Relaxed structures from a DFT study of As in place of N at the 180° domain wall on (10-10) in wurtzite AlN

They can include metastable forms and reference structures, such as a clean host or a free molecule. Learned potentials proposed many of the starting structures, and made any amorphous part.

The defect with the wall at one place (Al108AsN107), relaxed in r2SCAN+rVV10:
216
Lattice="9.9454 0 0 0 9.3111 0 -0.0006 1.5534 24.2525" pbc="T T T"
N 2.716 2.242 0.947
N 7.687 2.242 0.948
N 2.716 8.449 0.947
N 7.687 8.449 0.949
Al 4.636 2.242 0.952
Al 9.605 2.243 0.957
N 2.717 5.346 0.952
Al 4.636 5.346 0.957
N 7.685 5.346 0.954
Al 9.603 5.346 0.966
Al 4.636 8.45 0.952
Al 9.605 8.449 0.958
N 0.246 0.691 1.816
Al 2.133 0.691 1.804
N 5.219 0.691 1.815
Al 7.104 0.69 1.805
N 0.247 3.792 1.82
Al 2.133 3.793 1.806
N 5.218 3.792 1.817
Al 7.104 3.793 1.808
N 0.246 6.899 1.82
Al 2.133 6.898 1.806
N 5.218 6.899 1.818
Al 7.104 6.899 1.809
N 2.726 0.692 3.599
Al 4.62 0.691 3.607
N 7.698 0.691 3.601
Al 9.593 0.692 3.606
N 2.726 3.793 3.601
Al 4.62 3.793 3.609
N 7.698 3.793 3.603
Al 9.592 3.792 3.609
N 2.725 6.898 3.602
Al 4.62 6.898 3.609
N 7.698 6.898 3.604
Al 9.593 6.899 3.61
N 0.239 2.241 4.491
Al 2.134 2.242 4.485
N 5.212 2.242 4.493
Al 7.106 2.242 4.487
N 0.239 5.344 4.488
Al 2.134 5.344 4.482
N 5.212 5.345 4.491
Al 7.106 5.345 4.486
N 0.239 8.452 4.488
Al 2.134 8.452 4.482
N 5.212 8.451 4.491
Al 7.107 8.451 4.486
N 2.734 2.243 6.277
Al 4.619 2.242 6.29
N 7.705 2.242 6.28
Al 9.591 2.242 6.285
N 2.735 5.343 6.273
Al 4.62 5.344 6.286
N 7.705 5.345 6.279
Al 9.591 5.343 6.281
N 2.735 8.454 6.273
Al 4.62 8.452 6.286
N 7.705 8.452 6.279
Al 9.591 8.454 6.281
N 0.23 0.692 7.141
Al 2.149 0.691 7.139
N 5.201 0.691 7.149
Al 7.12 0.692 7.145
N 0.23 3.793 7.141
Al 2.149 3.794 7.138
N 5.201 3.794 7.148
Al 7.121 3.793 7.145
N 0.235 6.898 7.12
Al 2.153 6.898 7.126
N 5.199 6.898 7.141
Al 7.119 6.898 7.138
Al 0.324 0.694 9.015
N 2.245 0.691 9.015
Al 5.299 0.692 9.025
N 7.217 0.694 9.022
Al 0.324 3.792 9.015
N 2.245 3.795 9.015
Al 5.299 3.795 9.024
N 7.216 3.792 9.022
Al 0.325 6.899 8.984
N 2.246 6.899 9.001
Al 5.299 6.899 9.016
N 7.213 6.899 9.012
N 9.681 5.359 9.846
N 9.681 8.439 9.847
Al 2.824 2.243 9.876
N 4.714 2.243 9.889
Al 7.803 2.243 9.886
N 9.688 2.243 9.884
Al 7.795 5.349 9.873
Al 2.831 5.352 9.864
N 4.715 5.35 9.884
Al 2.831 8.446 9.864
N 4.715 8.447 9.884
Al 7.795 8.449 9.873
Al 0.34 5.377 11.618
Al 0.339 8.422 11.618
Al 0.33 2.244 11.686
N 2.226 2.244 11.676
Al 5.326 2.244 11.678
N 7.221 2.244 11.689
N 2.234 5.358 11.658
Al 5.319 5.354 11.676
N 7.208 5.353 11.67
N 2.234 8.44 11.658
Al 5.318 8.444 11.676
N 7.208 8.445 11.671
Al 2.84 3.803 12.531
N 4.715 3.798 12.542
N 9.693 3.85 12.502
N 9.692 9.949 12.502
Al 2.84 9.995 12.531
N 4.715 10 12.542
Al 7.783 3.805 12.587
Al 2.825 6.899 12.57
N 4.722 6.899 12.582
Al 7.792 6.899 12.572
N 9.698 6.899 12.557
Al 7.783 9.993 12.587
Al 0.453 4.034 14.222
Al 0.453 9.766 14.222
N 2.322 3.849 14.338
N 7.087 3.845 14.344
N 2.322 9.95 14.338
N 7.087 9.954 14.344
Al 5.214 3.833 14.354
Al 0.331 6.899 14.361
N 2.229 6.899 14.365
Al 5.322 6.9 14.377
N 7.21 6.899 14.368
Al 5.214 9.966 14.354
Al 2.755 2.244 15.281
N 4.71 2.244 15.283
Al 7.373 2.244 15.28
As 9.641 2.244 15.298
Al 7.785 5.338 15.264
Al 2.842 5.378 15.292
N 4.716 5.375 15.298
N 9.69 5.403 15.267
Al 2.842 8.421 15.291
N 4.716 8.424 15.298
N 9.69 8.396 15.267
Al 7.785 8.461 15.264
Al 5.215 2.244 17.127
N 7.089 2.244 17.139
Al 0.326 5.339 17.076
N 2.227 5.348 17.075
N 7.224 5.342 17.071
Al 5.324 5.355 17.082
Al 5.324 8.445 17.082
Al 0.326 8.46 17.075
N 2.227 8.451 17.075
N 7.224 8.457 17.071
N 2.323 2.244 17.15
Al 0.456 2.244 17.393
Al 2.843 3.831 18.009
N 4.717 3.829 18.001
Al 7.788 3.784 17.983
Al 2.82 6.9 17.978
N 4.724 6.9 17.98
Al 7.809 6.9 17.971
N 9.701 6.9 17.98
Al 2.843 9.968 18.009
N 4.717 9.97 18.001
Al 7.788 10.015 17.983
N 9.695 3.831 18.076
N 9.695 9.968 18.076
Al 0.335 3.825 19.846
N 2.235 3.804 19.796
Al 5.317 3.802 19.786
N 7.211 3.799 19.785
Al 0.336 6.899 19.778
N 2.238 6.899 19.773
Al 5.312 6.899 19.773
N 7.211 6.899 19.765
Al 0.335 9.973 19.846
N 2.235 9.995 19.796
Al 5.317 9.997 19.786
N 7.211 10 19.785
Al 2.831 2.244 20.671
N 4.725 2.244 20.668
Al 7.801 2.244 20.67
N 9.699 2.244 20.695
Al 2.833 5.355 20.676
N 4.726 5.353 20.677
Al 7.8 5.353 20.669
N 9.692 5.37 20.706
Al 2.834 8.444 20.676
N 4.726 8.446 20.677
Al 7.8 8.445 20.669
N 9.692 8.428 20.706
Al 0.345 2.244 22.487
N 2.232 2.244 22.463
Al 5.316 2.244 22.468
N 7.202 2.243 22.462
Al 5.317 5.35 22.472
Al 0.344 5.356 22.491
N 2.231 5.351 22.466
N 7.202 5.35 22.462
Al 0.344 8.442 22.491
N 2.231 8.447 22.466
Al 5.317 8.449 22.473
N 7.202 8.448 22.463
Al 2.816 3.796 23.325
N 4.734 3.796 23.328
Al 7.787 3.797 23.325
N 9.707 3.798 23.336
Al 2.818 6.899 23.331
N 4.735 6.899 23.335
Al 7.787 6.899 23.331
Al 2.816 10.002 23.325
N 4.734 10.003 23.328
Al 7.787 10.002 23.325
N 9.707 10.001 23.337
N 9.706 6.899 23.352

The defect with the wall at one place (Al108AsN107), relaxed in r2SCAN+rVV10:
216
Lattice="9.9454 0 0 0 9.3111 0 -0.0006 1.5534 24.2525" pbc="T T T"
N 2.727 2.242 0.92
Al 4.641 2.242 0.925
N 7.694 2.242 0.909
Al 9.614 2.242 0.893
N 2.723 5.348 0.93
Al 4.641 5.346 0.933
N 7.694 5.345 0.924
Al 9.615 5.348 0.923
N 2.723 8.446 0.93
Al 4.641 8.449 0.933
N 7.694 8.449 0.924
Al 9.615 8.446 0.923
N 0.258 0.702 1.755
Al 2.144 0.692 1.782
N 5.224 0.693 1.793
Al 7.109 0.695 1.773
N 0.258 3.782 1.755
Al 2.144 3.791 1.782
N 5.224 3.79 1.793
Al 7.109 3.789 1.773
N 0.251 6.897 1.793
Al 2.136 6.897 1.794
N 5.226 6.897 1.798
Al 7.115 6.897 1.785
Al 9.6 0.719 3.526
Al 9.6 3.765 3.527
N 2.732 0.696 3.579
Al 4.621 0.697 3.585
N 7.706 0.701 3.567
N 2.732 3.788 3.579
Al 4.621 3.787 3.585
N 7.706 3.783 3.567
N 2.718 6.897 3.597
Al 4.614 6.897 3.587
N 7.714 6.897 3.584
Al 9.61 6.897 3.594
N 0.247 5.292 4.41
Al 7.099 5.338 4.44
N 0.247 8.503 4.41
Al 7.099 8.457 4.44
N 0.241 2.242 4.466
Al 2.147 2.242 4.481
N 5.218 2.242 4.491
Al 7.115 2.242 4.479
Al 2.156 5.336 4.495
N 5.224 5.343 4.45
Al 2.156 8.459 4.495
N 5.224 8.452 4.45
Al 9.486 5.107 6.13
Al 9.486 8.688 6.13
N 7.618 5.293 6.246
N 7.617 8.503 6.246
N 2.729 2.242 6.277
Al 4.617 2.242 6.285
N 7.71 2.242 6.273
Al 9.609 2.242 6.27
N 2.852 5.297 6.253
Al 4.726 5.309 6.263
N 2.852 8.498 6.253
Al 4.726 8.486 6.263
N 0.25 0.746 7.176
Al 2.155 0.681 7.172
N 5.223 0.718 7.207
Al 7.097 0.721 7.2
N 0.25 3.738 7.175
Al 2.155 3.803 7.172
N 5.223 3.767 7.207
Al 7.097 3.763 7.2
As 0.297 6.898 7.206
Al 2.564 6.898 7.189
N 5.231 6.898 7.191
Al 7.185 6.898 7.19
N 2.715 0.685 8.98
Al 4.616 0.697 8.99
N 7.712 0.691 8.984
Al 9.614 0.682 8.984
N 2.715 3.799 8.98
Al 4.616 3.787 8.99
N 7.712 3.794 8.983
Al 9.614 3.803 8.984
N 2.85 6.898 9.048
Al 4.725 6.898 9.035
N 7.617 6.898 9.059
Al 9.484 6.898 9.302
N 0.238 2.242 9.889
Al 2.131 2.242 9.879
N 5.216 2.242 9.889
Al 7.12 2.242 9.886
N 5.222 5.313 9.909
Al 7.097 5.311 9.918
Al 2.152 5.358 9.891
Al 2.152 8.438 9.891
N 5.222 8.483 9.909
Al 7.097 8.485 9.918
N 0.245 5.31 9.984
N 0.245 8.485 9.984
N 2.728 2.243 11.674
Al 4.627 2.243 11.682
N 7.702 2.243 11.682
Al 9.604 2.243 11.687
N 2.729 5.343 11.694
Al 4.622 5.34 11.695
N 7.705 5.338 11.704
N 2.729 8.453 11.694
Al 4.622 8.456 11.695
N 7.705 8.458 11.704
Al 9.604 5.316 11.754
Al 9.604 8.48 11.754
N 0.247 3.771 12.614
Al 2.14 3.789 12.578
N 5.213 3.789 12.585
Al 7.106 3.787 12.584
N 0.24 6.898 12.603
Al 2.139 6.898 12.578
N 5.215 6.898 12.577
Al 7.109 6.898 12.579
N 0.247 10.025 12.614
Al 2.14 10.008 12.577
N 5.213 10.007 12.585
Al 7.106 10.009 12.584
N 2.737 3.792 14.371
Al 4.622 3.792 14.381
N 7.708 3.791 14.375
Al 9.595 3.785 14.399
N 2.737 6.898 14.371
Al 4.623 6.898 14.376
N 7.708 6.898 14.372
Al 9.594 6.898 14.395
N 2.737 10.005 14.371
Al 4.622 10.004 14.381
N 7.708 10.005 14.374
Al 9.595 10.011 14.399
Al 2.152 2.243 15.239
N 5.205 2.243 15.243
Al 7.121 2.243 15.24
N 0.232 5.344 15.246
Al 2.153 5.345 15.234
N 5.205 5.346 15.237
Al 7.123 5.345 15.234
N 0.233 8.452 15.245
Al 2.153 8.451 15.233
N 5.205 8.45 15.236
Al 7.123 8.451 15.233
N 0.234 2.243 15.26
Al 0.336 2.243 17.127
N 2.255 2.243 17.115
Al 5.303 2.243 17.118
N 7.222 2.243 17.113
Al 0.334 5.346 17.119
N 2.253 5.346 17.11
Al 5.304 5.347 17.113
N 7.223 5.346 17.109
Al 0.334 8.451 17.118
N 2.253 8.451 17.109
Al 5.304 8.45 17.113
N 7.223 8.451 17.108
Al 2.836 3.796 17.97
N 4.721 3.796 17.979
Al 7.807 3.795 17.968
N 9.693 3.796 17.981
Al 2.835 6.899 17.966
N 4.721 6.899 17.976
Al 7.807 6.899 17.965
N 9.693 6.899 17.977
Al 2.836 10.001 17.969
N 4.721 10.001 17.978
Al 7.807 10.001 17.967
N 9.693 10 17.981
Al 0.346 3.796 19.771
N 2.241 3.795 19.765
Al 5.319 3.795 19.77
N 7.214 3.795 19.763
Al 0.347 6.9 19.767
N 2.242 6.899 19.762
Al 5.319 6.899 19.768
N 7.214 6.9 19.76
Al 0.347 10 19.77
N 2.242 10.001 19.764
Al 5.319 10.001 19.77
N 7.214 10.001 19.762
Al 2.833 2.242 20.647
Al 7.805 2.241 20.643
N 9.7 2.241 20.649
Al 2.833 5.348 20.647
Al 7.805 5.349 20.643
N 9.7 5.349 20.649
Al 2.833 8.45 20.648
Al 7.805 8.45 20.646
N 4.727 2.242 20.652
N 4.727 5.348 20.652
N 4.728 8.45 20.654
N 9.7 8.45 20.652
Al 0.348 2.24 22.442
N 2.235 2.242 22.44
Al 5.319 2.241 22.447
N 7.204 2.24 22.434
N 2.235 5.349 22.44
Al 5.319 5.349 22.448
Al 0.348 5.35 22.442
N 7.204 5.35 22.434
Al 0.348 8.45 22.447
N 2.234 8.45 22.441
N 7.205 8.45 22.438
Al 5.32 8.45 22.451
Al 2.82 3.795 23.299
N 4.739 3.795 23.302
Al 7.785 3.795 23.287
N 9.704 3.795 23.281
Al 2.818 6.9 23.306
N 4.737 6.899 23.31
Al 7.79 6.899 23.3
N 9.708 6.9 23.302
Al 2.818 10.001 23.306
N 4.737 10.002 23.309
Al 7.79 10.002 23.299
N 9.709 10.001 23.302

The defect with the wall at one place (Al108AsN107), relaxed in r2SCAN+rVV10:
216
Lattice="9.9454 0 0 0 9.3111 0 -0.0006 1.5534 24.2525" pbc="T T T"
N 2.718 2.242 0.939
Al 4.637 2.242 0.945
N 7.689 2.242 0.94
Al 9.607 2.241 0.945
N 2.718 5.347 0.941
Al 4.637 5.347 0.945
N 7.689 5.347 0.941
Al 9.608 5.347 0.946
N 2.718 8.451 0.938
Al 4.637 8.451 0.943
N 7.689 8.451 0.939
Al 9.608 8.451 0.942
N 0.248 0.69 1.805
Al 2.135 0.691 1.796
N 5.221 0.691 1.808
Al 7.106 0.691 1.798
N 0.249 3.793 1.802
Al 2.135 3.793 1.795
N 5.221 3.794 1.806
Al 7.106 3.794 1.797
N 0.249 6.901 1.802
Al 2.135 6.9 1.795
N 5.221 6.9 1.806
Al 7.106 6.9 1.796
N 2.729 0.691 3.591
Al 4.623 0.691 3.601
N 7.7 0.691 3.594
Al 9.595 0.691 3.596
N 2.728 3.792 3.59
Al 4.623 3.793 3.599
N 7.7 3.793 3.592
Al 9.595 3.791 3.591
N 2.728 6.902 3.59
Al 4.623 6.901 3.599
N 7.7 6.901 3.592
Al 9.595 6.903 3.591
N 0.242 2.241 4.478
Al 2.138 2.241 4.476
N 5.214 2.243 4.486
Al 7.109 2.243 4.48
N 0.243 5.347 4.46
Al 2.137 5.347 4.466
N 5.215 5.347 4.478
Al 7.108 5.347 4.472
N 0.242 8.452 4.478
Al 2.138 8.452 4.476
N 5.214 8.451 4.486
Al 7.109 8.451 4.48
Al 9.59 5.347 6.244
N 2.737 2.238 6.27
Al 4.625 2.24 6.284
N 7.708 2.245 6.273
Al 9.593 2.242 6.272
N 2.743 5.347 6.254
Al 4.626 5.347 6.273
N 7.705 5.347 6.264
N 7.708 8.449 6.273
N 2.737 8.456 6.271
Al 4.625 8.454 6.284
Al 9.593 8.452 6.272
N 0.223 0.691 7.138
Al 2.138 0.691 7.136
N 5.215 0.691 7.143
Al 7.135 0.691 7.143
N 0.24 3.806 7.095
Al 2.159 3.799 7.116
N 5.202 3.798 7.138
Al 7.122 3.797 7.135
N 0.24 6.888 7.096
Al 2.159 6.894 7.116
N 5.202 6.896 7.138
Al 7.122 6.897 7.135
Al 0.306 0.692 9.023
N 2.227 0.692 9.017
Al 5.315 0.692 9.018
N 7.233 0.692 9.025
Al 0.315 3.825 8.953
N 2.238 3.806 8.994
Al 5.303 3.803 9.015
N 7.214 3.802 9.011
Al 0.316 6.869 8.953
N 2.238 6.888 8.994
Al 5.303 6.891 9.015
N 7.214 6.893 9.011
Al 2.841 2.252 9.835
N 9.679 2.298 9.816
Al 2.841 8.443 9.835
N 9.679 8.396 9.816
N 4.707 2.245 9.855
Al 7.784 2.254 9.896
Al 2.824 5.347 9.875
N 4.712 5.347 9.898
Al 7.792 5.347 9.883
N 9.686 5.347 9.872
N 4.707 8.449 9.855
Al 7.784 8.441 9.896
Al 0.455 2.482 11.536
Al 0.455 8.213 11.536
N 2.321 2.297 11.648
N 2.321 8.398 11.648
Al 5.211 2.28 11.671
N 7.083 2.292 11.657
Al 0.33 5.347 11.678
N 2.225 5.347 11.675
Al 5.321 5.347 11.694
N 7.207 5.347 11.682
Al 5.211 8.414 11.671
N 7.083 8.403 11.657
Al 2.838 3.826 12.602
N 4.712 3.823 12.611
Al 7.781 3.786 12.575
N 9.687 3.85 12.578
N 9.687 6.845 12.578
Al 2.838 6.868 12.602
N 4.712 6.872 12.611
Al 7.781 6.909 12.575
Al 2.75 10.003 12.591
N 4.705 10.003 12.595
Al 7.371 10.003 12.591
As 9.639 10.003 12.607
Al 0.323 3.787 14.387
N 2.224 3.796 14.387
Al 5.321 3.802 14.394
N 7.221 3.79 14.383
Al 0.323 6.908 14.387
N 2.224 6.899 14.387
Al 5.321 6.893 14.394
N 7.221 6.905 14.383
Al 5.212 10.003 14.439
N 2.32 10.003 14.461
N 7.088 10.003 14.451
Al 0.453 10.003 14.703
Al 7.785 2.232 15.295
Al 2.84 2.279 15.321
N 4.714 2.277 15.313
Al 2.817 5.348 15.29
N 4.721 5.348 15.292
Al 7.806 5.348 15.283
N 9.698 5.348 15.291
Al 2.84 8.416 15.321
N 4.714 8.418 15.313
Al 7.785 8.463 15.295
N 9.692 2.279 15.386
N 9.692 8.416 15.386
N 7.208 2.247 17.097
N 2.232 2.252 17.108
Al 5.316 2.25 17.097
Al 0.335 5.348 17.088
N 2.236 5.348 17.086
Al 5.311 5.348 17.084
N 7.209 5.348 17.077
N 2.232 8.444 17.108
Al 5.316 8.445 17.097
N 7.208 8.448 17.097
Al 0.334 2.273 17.155
Al 0.334 8.422 17.155
Al 2.829 3.803 17.993
N 4.723 3.801 17.988
Al 7.795 3.801 17.985
N 9.69 3.819 18.017
Al 2.829 6.892 17.993
N 4.723 6.894 17.988
Al 7.795 6.894 17.985
N 9.69 6.877 18.017
Al 2.826 10.003 17.988
N 4.722 10.003 17.98
Al 7.796 10.003 17.986
N 9.697 10.003 18.006
Al 0.338 3.805 19.796
N 2.237 3.8 19.782
Al 5.311 3.798 19.778
N 7.207 3.799 19.777
Al 0.338 6.89 19.797
N 2.237 6.896 19.782
Al 5.311 6.897 19.778
N 7.207 6.897 19.777
Al 0.339 10.003 19.793
N 2.237 10.003 19.779
Al 5.31 10.003 19.774
N 7.208 10.003 19.777
Al 2.83 2.245 20.663
N 4.723 2.244 20.665
Al 7.801 2.245 20.661
N 9.696 2.246 20.674
Al 2.831 5.348 20.67
N 4.723 5.348 20.672
Al 7.8 5.348 20.667
N 9.693 5.348 20.689
N 9.696 8.449 20.674
Al 2.83 8.451 20.664
N 4.723 8.451 20.666
Al 7.801 8.45 20.662
Al 0.343 2.245 22.467
N 2.23 2.245 22.454
Al 5.316 2.244 22.461
N 7.202 2.245 22.453
Al 0.344 5.348 22.476
N 2.23 5.348 22.459
Al 5.316 5.348 22.466
N 7.201 5.348 22.457
Al 0.343 8.451 22.468
N 2.23 8.451 22.455
Al 5.316 8.452 22.462
N 7.202 8.451 22.453
Al 2.816 3.795 23.318
N 4.734 3.795 23.322
Al 7.787 3.795 23.318
N 9.705 3.794 23.326
Al 2.816 6.901 23.319
N 4.734 6.901 23.323
Al 7.787 6.9 23.319
N 9.706 6.901 23.327
Al 2.816 10.004 23.316
N 4.734 10.004 23.32
Al 7.786 10.004 23.315
N 9.705 10.004 23.322

The defect with the wall at one place (Al108AsN107), relaxed in r2SCAN+rVV10:
216
Lattice="9.9454 0 0 0 9.3111 0 -0.0006 1.5534 24.2525" pbc="T T T"
N 2.718 2.242 0.937
Al 4.637 2.242 0.942
N 7.689 2.242 0.942
Al 9.607 2.241 0.945
N 2.717 5.347 0.938
Al 4.637 5.347 0.942
N 7.689 5.347 0.943
Al 9.607 5.347 0.947
N 2.718 8.451 0.936
Al 4.636 8.451 0.941
N 7.689 8.451 0.94
Al 9.607 8.451 0.943
N 0.249 0.69 1.806
Al 2.135 0.691 1.795
N 5.221 0.691 1.806
Al 7.107 0.691 1.8
N 0.249 3.793 1.803
Al 2.135 3.794 1.792
N 5.221 3.794 1.803
Al 7.107 3.794 1.799
N 0.249 6.901 1.803
Al 2.135 6.9 1.792
N 5.222 6.899 1.803
Al 7.107 6.9 1.799
N 2.73 0.691 3.589
Al 4.624 0.691 3.596
N 7.702 0.691 3.596
Al 9.595 0.691 3.596
N 2.73 3.793 3.584
Al 4.624 3.794 3.593
N 7.701 3.793 3.595
Al 9.595 3.792 3.592
N 2.73 6.901 3.584
Al 4.624 6.9 3.593
N 7.701 6.901 3.595
Al 9.595 6.902 3.592
N 0.244 2.242 4.48
Al 2.141 2.244 4.474
N 5.217 2.244 4.48
Al 7.114 2.242 4.488
N 0.244 5.347 4.463
Al 2.141 5.347 4.466
N 5.218 5.347 4.473
Al 7.113 5.347 4.481
Al 2.142 8.45 4.475
N 5.217 8.45 4.481
N 0.244 8.452 4.48
Al 7.114 8.452 4.488
N 2.736 5.347 6.249
Al 9.597 5.347 6.245
N 2.732 2.244 6.264
Al 4.632 2.244 6.271
N 7.706 2.242 6.281
Al 9.601 2.242 6.272
Al 4.631 5.347 6.261
N 7.702 5.347 6.274
N 2.732 8.449 6.265
Al 4.632 8.45 6.271
N 7.706 8.451 6.281
Al 9.601 8.452 6.272
Al 2.127 0.691 7.139
N 0.243 3.807 7.133
Al 2.138 3.804 7.138
N 0.243 6.886 7.134
Al 2.138 6.89 7.139
N 0.234 0.691 7.168
N 5.234 0.691 7.153
Al 7.129 0.691 7.18
N 5.223 3.799 7.154
Al 7.114 3.795 7.164
N 5.223 6.894 7.155
Al 7.114 6.899 7.165
N 2.752 0.691 8.911
Al 4.625 0.692 8.93
N 2.753 3.824 8.919
Al 4.629 3.815 8.944
Al 9.597 3.81 8.919
N 2.753 6.87 8.919
Al 4.629 6.879 8.944
Al 9.597 6.884 8.919
N 7.712 0.692 8.997
Al 9.618 0.692 8.993
N 7.705 3.788 8.966
N 7.705 6.906 8.966
N 0.314 2.293 9.738
N 0.315 8.401 9.738
N 5.153 2.246 9.803
Al 7.078 2.248 9.849
Al 2.23 2.253 9.761
N 0.23 5.347 9.817
Al 2.154 5.347 9.811
N 5.213 5.347 9.839
Al 7.132 5.347 9.841
Al 2.23 8.441 9.761
N 5.153 8.448 9.803
Al 7.078 8.446 9.849
Al 0.46 2.49 11.572
Al 0.46 8.204 11.572
N 2.356 2.295 11.65
Al 5.164 2.281 11.691
N 7.059 2.295 11.717
Al 0.311 5.347 11.702
N 2.229 5.347 11.697
Al 5.312 5.347 11.724
N 7.22 5.347 11.718
N 2.356 8.4 11.65
Al 5.164 8.414 11.691
N 7.059 8.4 11.717
Al 2.84 3.831 12.597
N 4.7 3.83 12.619
Al 7.779 3.782 12.579
N 9.677 3.849 12.585
N 9.677 6.845 12.585
Al 2.84 6.864 12.597
N 4.7 6.865 12.618
Al 7.779 6.912 12.579
Al 2.758 10.003 12.585
N 4.689 10.003 12.605
Al 7.352 10.003 12.608
As 9.611 10.003 12.579
Al 0.319 3.788 14.396
N 2.217 3.796 14.384
Al 5.319 3.803 14.401
N 7.217 3.791 14.392
Al 0.319 6.907 14.396
N 2.217 6.899 14.384
Al 5.319 6.892 14.401
N 7.217 6.904 14.392
Al 5.205 10.003 14.448
N 2.307 10.003 14.454
N 7.078 10.003 14.466
Al 0.44 10.003 14.683
Al 7.777 2.233 15.301
Al 2.83 2.277 15.318
N 4.705 2.277 15.315
Al 2.811 5.348 15.288
N 4.715 5.348 15.295
Al 7.799 5.348 15.288
N 9.692 5.348 15.295
Al 2.83 8.418 15.318
N 4.705 8.417 15.315
Al 7.777 8.462 15.301
N 9.685 2.275 15.381
N 9.685 8.42 15.381
N 7.202 2.248 17.102
N 2.226 2.251 17.106
Al 5.309 2.25 17.099
Al 0.33 5.348 17.091
N 2.231 5.348 17.085
Al 5.306 5.348 17.087
N 7.203 5.348 17.083
N 2.226 8.444 17.106
Al 5.309 8.445 17.099
N 7.202 8.447 17.102
Al 0.329 2.271 17.152
Al 0.329 8.425 17.152
Al 2.823 3.803 17.991
N 4.718 3.801 17.99
Al 7.79 3.801 17.988
N 9.685 3.817 18.015
Al 2.823 6.892 17.991
N 4.718 6.894 17.99
Al 7.79 6.894 17.988
N 9.685 6.879 18.015
Al 2.821 10.003 17.987
N 4.717 10.003 17.981
Al 7.79 10.003 17.989
N 9.691 10.003 18.006
Al 0.334 3.804 19.796
N 2.232 3.799 19.781
Al 5.307 3.798 19.779
N 7.204 3.798 19.78
Al 0.334 6.891 19.796
N 2.232 6.896 19.781
Al 5.307 6.897 19.779
N 7.204 6.897 19.78
Al 0.335 10.003 19.792
N 2.233 10.003 19.778
Al 5.306 10.003 19.775
N 7.204 10.003 19.779
Al 2.827 2.245 20.663
N 4.72 2.244 20.665
Al 7.798 2.245 20.663
N 9.692 2.246 20.674
Al 2.828 5.348 20.669
N 4.72 5.348 20.671
Al 7.797 5.348 20.669
N 9.69 5.348 20.688
N 9.692 8.449 20.675
Al 2.826 8.451 20.663
N 4.72 8.451 20.666
Al 7.798 8.45 20.664
Al 0.341 2.245 22.467
N 2.228 2.244 22.453
Al 5.314 2.244 22.46
N 7.2 2.245 22.454
Al 0.342 5.348 22.475
N 2.228 5.348 22.458
Al 5.314 5.348 22.465
N 7.199 5.348 22.459
Al 0.341 8.451 22.468
N 2.228 8.451 22.454
Al 5.314 8.452 22.461
N 7.2 8.451 22.455
Al 2.814 3.795 23.317
N 4.732 3.795 23.32
Al 7.785 3.795 23.32
N 9.704 3.794 23.326
Al 2.814 6.901 23.317
N 4.732 6.901 23.32
Al 7.785 6.9 23.32
N 9.704 6.901 23.327
Al 2.814 10.004 23.314
N 4.732 10.004 23.319
Al 7.785 10.004 23.317
N 9.704 10.004 23.322
